Relaxed structures: Im-3m Na(110) on Pm-3n W(100)

10 cells of Na(110) on 5 of W(100), with [1-13] along [011]; the film is strained by +2.9% and −0.4% in the plane and −1.3% along its normal. The learned potential PET-MAD placed the film on the substrate, for up to three pairs of terminations. DFT then relaxed up to 6 Å on each side of the interface, with the rest of the substrate held and the rest of the film rigid, and the same atoms of each slab alone.

The interface (Na40W100), relaxed in r2SCAN+rVV10:
140
Lattice="5.037 5.037 0 -15.1111 10.0741 0 0 0 35.84" pbc="T T F"
W -0.005 2.516 6.668
W -10.08 7.553 6.668
W -5.043 7.553 6.668
W -0.005 7.553 6.668
W -10.08 12.59 6.668
W 0.002 0 7.631
W -5.035 5.037 7.631
W 0.002 5.037 7.631
W -10.072 10.074 7.631
W -5.035 10.074 7.631
W -2.515 3.786 7.871
W 2.522 3.786 7.871
W -7.554 6.285 7.871
W -2.516 6.285 7.871
W 2.521 6.285 7.871
W -12.589 8.823 7.871
W -7.552 8.823 7.871
W -2.515 8.823 7.871
W -12.591 11.322 7.871
W -7.554 11.322 7.871
W 0 2.517 9.047
W -10.074 7.554 9.047
W -5.037 7.554 9.047
W 0 7.554 9.047
W -10.074 12.591 9.047
W -2.518 2.519 10.318
W 2.519 2.519 10.318
W -6.284 5.035 10.297
W -3.785 5.037 10.296
W -1.247 5.035 10.297
W 1.252 5.037 10.296
W 3.79 5.035 10.297
W -7.555 7.556 10.318
W -2.518 7.556 10.318
W -13.859 10.074 10.296
W -11.321 10.072 10.297
W -8.822 10.074 10.296
W -6.284 10.072 10.297
W -3.785 10.074 10.296
W -7.555 12.593 10.318
W 0.001 2.517 11.583
W -10.073 7.554 11.583
W -5.036 7.554 11.583
W 0.001 7.554 11.583
W -10.073 12.591 11.583
W 0 0 12.823
W -2.519 3.778 12.823
W 2.519 3.778 12.823
W -5.037 5.037 12.823
W 0 5.037 12.823
W -7.556 6.296 12.823
W -2.518 6.296 12.823
W 2.519 6.296 12.823
W -12.593 8.815 12.823
W -7.556 8.815 12.823
W -2.518 8.815 12.823
W -10.074 10.074 12.823
W -5.037 10.074 12.823
W -12.593 11.333 12.823
W -7.556 11.333 12.823
W 0.001 2.519 14.147
W -10.074 7.556 14.147
W -5.037 7.555 14.147
W 0 7.555 14.147
W -10.073 12.594 14.147
W -2.519 2.517 15.307
W 2.52 2.52 15.307
W -6.287 5.023 15.31
W -3.788 5.048 15.309
W -1.25 5.023 15.31
W 1.25 5.05 15.311
W 3.788 5.025 15.311
W -7.555 7.555 15.307
W -2.52 7.553 15.307
W -13.861 10.088 15.31
W -11.323 10.063 15.309
W -8.825 10.088 15.31
W -6.286 10.062 15.31
W -3.788 10.086 15.31
W -7.554 12.595 15.307
W 0.001 2.519 16.793
W -10.072 7.557 16.794
W -5.039 7.554 16.795
W -0.002 7.55 16.795
W -10.071 12.599 16.796
W -2.524 3.784 17.692
W 2.518 3.789 17.698
W -7.559 6.284 17.697
W -2.52 6.281 17.7
W 2.522 6.286 17.698
W -12.589 8.831 17.7
W -7.553 8.826 17.695
W -2.529 8.818 17.691
W -12.585 11.329 17.691
W -7.546 11.33 17.692
W 0.003 0.004 17.787
W -5.044 5.029 17.782
W -0.001 5.035 17.787
W -10.066 10.083 17.782
W -5.038 10.074 17.796
Na 0.008 2.524 19.927
Na -5.109 7.444 19.928
Na -0.085 7.535 19.945
Na -10.014 7.659 19.925
Na -9.966 12.623 19.945
Na -2.569 4.932 20.614
Na 2.533 5.046 20.627
Na -2.777 9.957 20.6
Na -12.518 10.203 20.612
Na -7.304 10.161 20.594
Na -0.126 0.651 23.413
Na 0.189 4.438 23.409
Na -5.791 5.046 23.361
Na -9.231 10.213 23.386
Na -11.843 12.541 23.448
Na -3.215 2.635 23.454
Na -9.165 6.655 23.484
Na -2.518 6.971 23.465
Na -5.791 8.635 23.499
Na -7.432 13.268 23.475
Na 1.56 1.56 26.414
Na -1.463 3.575 26.414
Na 2.567 5.086 26.414
Na -4.485 5.59 26.414
Na -0.455 7.101 26.414
Na -7.507 7.605 26.414
Na -3.477 9.116 26.414
Na -10.529 9.62 26.414
Na -6.5 11.131 26.414
Na -9.522 13.145 26.414
Na -0.451 0.805 29.33
Na -3.473 2.82 29.33
Na 0.556 4.331 29.33
Na -6.496 4.835 29.33
Na -2.466 6.346 29.33
Na -9.518 6.849 29.33
Na -5.488 8.36 29.33
Na -12.54 8.864 29.33
Na -8.51 10.375 29.33
Na -11.533 12.39 29.33

The strained slab of Im-3m Na(110) alone (Na40), relaxed in r2SCAN+rVV10:
40
Lattice="5.037 5.037 0 -15.1111 10.0741 0 0 0 22.4" pbc="T T F"
Na 1.566 1.579 6.848
Na -9.506 13.171 6.848
Na -1.449 3.588 6.874
Na 2.579 5.102 6.859
Na -4.471 5.611 6.852
Na -0.436 7.125 6.854
Na -7.504 7.617 6.86
Na -3.47 9.136 6.858
Na -10.518 9.637 6.863
Na -6.486 11.142 6.867
Na -0.448 0.829 9.715
Na -3.476 2.843 9.729
Na 0.561 4.351 9.726
Na -6.491 4.851 9.715
Na -2.46 6.363 9.716
Na -9.513 6.861 9.728
Na -5.487 8.374 9.72
Na -12.542 8.88 9.724
Na -8.508 10.391 9.73
Na -11.529 12.409 9.712
Na 1.57 1.573 12.636
Na -1.452 3.588 12.636
Na 2.577 5.099 12.636
Na -4.475 5.603 12.636
Na -0.445 7.114 12.636
Na -7.497 7.618 12.636
Na -3.467 9.129 12.636
Na -10.519 9.633 12.636
Na -6.489 11.144 12.636
Na -9.512 13.159 12.636
Na -0.441 0.818 15.552
Na -3.463 2.833 15.552
Na 0.567 4.344 15.552
Na -6.485 4.848 15.552
Na -2.456 6.359 15.552
Na -9.508 6.863 15.552
Na -5.478 8.374 15.552
Na -12.53 8.877 15.552
Na -8.5 10.388 15.552
Na -11.522 12.403 15.552

The interface (Na40W100), relaxed in r2SCAN+rVV10:
140
Lattice="5.037 5.037 0 -15.1111 10.0741 0 0 0 35.84" pbc="T T F"
W -2.518 2.518 7.01
W 2.52 2.518 7.01
W -7.554 7.555 7.01
W -2.518 7.555 7.01
W -7.555 12.592 7.01
W -6.287 5.04 7.131
W -3.766 5.031 7.134
W -1.25 5.04 7.131
W 1.271 5.031 7.134
W 3.787 5.04 7.131
W -13.84 10.068 7.134
W -11.324 10.077 7.131
W -8.803 10.068 7.134
W -6.287 10.077 7.131
W -3.766 10.068 7.134
W 0 2.517 7.994
W -10.074 7.554 7.994
W -5.037 7.554 7.994
W 0 7.554 7.994
W -10.074 12.591 7.994
W 0.002 0 9.468
W -2.516 3.766 9.462
W 2.521 3.766 9.462
W -5.035 5.037 9.468
W 0.002 5.037 9.468
W -7.556 6.304 9.462
W -2.519 6.304 9.462
W 2.518 6.304 9.462
W -12.59 8.803 9.462
W -7.553 8.803 9.462
W -2.516 8.803 9.462
W -10.072 10.074 9.468
W -5.035 10.074 9.468
W -12.593 11.341 9.462
W -7.556 11.341 9.462
W 0.001 2.518 10.635
W -10.073 7.555 10.635
W -5.036 7.555 10.635
W 0.001 7.555 10.635
W -10.073 12.592 10.635
W -2.519 2.518 11.938
W 2.519 2.518 11.938
W -6.296 5.037 11.938
W -3.778 5.037 11.938
W -1.259 5.037 11.938
W 1.259 5.037 11.938
W 3.778 5.037 11.938
W -7.556 7.556 11.938
W -2.519 7.556 11.938
W -13.852 10.074 11.938
W -11.333 10.074 11.938
W -8.815 10.074 11.938
W -6.296 10.074 11.938
W -3.778 10.074 11.938
W -7.556 12.593 11.938
W 0 2.517 13.156
W -10.075 7.554 13.156
W -5.038 7.557 13.155
W 0 7.556 13.155
W -10.075 12.595 13.157
W -5.045 5.039 14.437
W 0.006 5.035 14.437
W 5.033 5.035 14.442
W -10.076 10.074 14.422
W -5.033 10.076 14.44
W -2.514 3.771 14.46
W 2.523 3.772 14.488
W -7.562 6.301 14.488
W -2.524 6.303 14.46
W 2.513 6.298 14.486
W -12.59 8.809 14.478
W -7.55 8.809 14.467
W -2.514 8.813 14.488
W -12.6 11.339 14.472
W -7.56 11.34 14.474
W -0.004 2.512 15.694
W -10.082 7.552 15.694
W -5.036 7.562 15.693
W -0.001 7.555 15.689
W -10.068 12.596 15.697
W -3.778 5.043 16.878
W -1.262 5.033 16.881
W -13.855 10.065 16.92
W -11.327 10.074 16.889
W -8.821 10.073 16.875
W -6.295 10.084 16.911
W -6.282 5.039 16.964
W 1.243 5.036 16.959
W 3.777 5.03 16.953
W -3.78 10.081 16.956
W -2.527 2.53 17.084
W 2.507 2.507 17.09
W -2.514 7.546 17.086
W -7.546 7.57 17.087
W -7.557 12.591 17.116
W -0.03 2.505 18.079
W -10.045 7.601 18.08
W -5.012 7.568 18.078
W -0.003 7.556 18.078
W -10.104 12.543 18.083
Na -11.848 9.526 19.887
Na -8.359 10.487 19.861
Na -4.146 5.011 19.985
Na -0.849 5.037 19.992
Na 2.388 6.459 19.985
Na -5.257 10.199 20.049
Na -7.363 6.972 20.133
Na -2.41 8.519 20.052
Na -9.926 14.974 20.077
Na 2.318 2.91 20.183
Na 0.176 7.506 22.762
Na -10.736 11.668 22.837
Na -9.011 8.434 22.932
Na -7.302 12.424 22.869
Na -1.218 3.277 22.959
Na -3.296 6.432 23.078
Na 2.256 4.551 23.221
Na -6.881 5.413 23.211
Na -5.407 9.289 23.182
Na -14.198 10.525 23.233
Na -2.039 1.403 25.957
Na 1.487 2.41 25.957
Na -4.054 4.425 25.957
Na -0.528 5.432 25.957
Na -9.595 6.44 25.957
Na -6.069 7.447 25.957
Na -2.543 8.455 25.957
Na -11.609 9.462 25.957
Na -8.083 10.47 25.957
Na -10.098 13.492 25.957
Na -1.283 3.422 28.873
Na 2.243 4.429 28.873
Na -6.824 5.436 28.873
Na -3.298 6.444 28.873
Na 0.228 7.451 28.873
Na -8.839 8.459 28.873
Na -5.313 9.466 28.873
Na -14.38 10.474 28.873
Na -10.854 11.481 28.873
Na -7.328 12.488 28.873
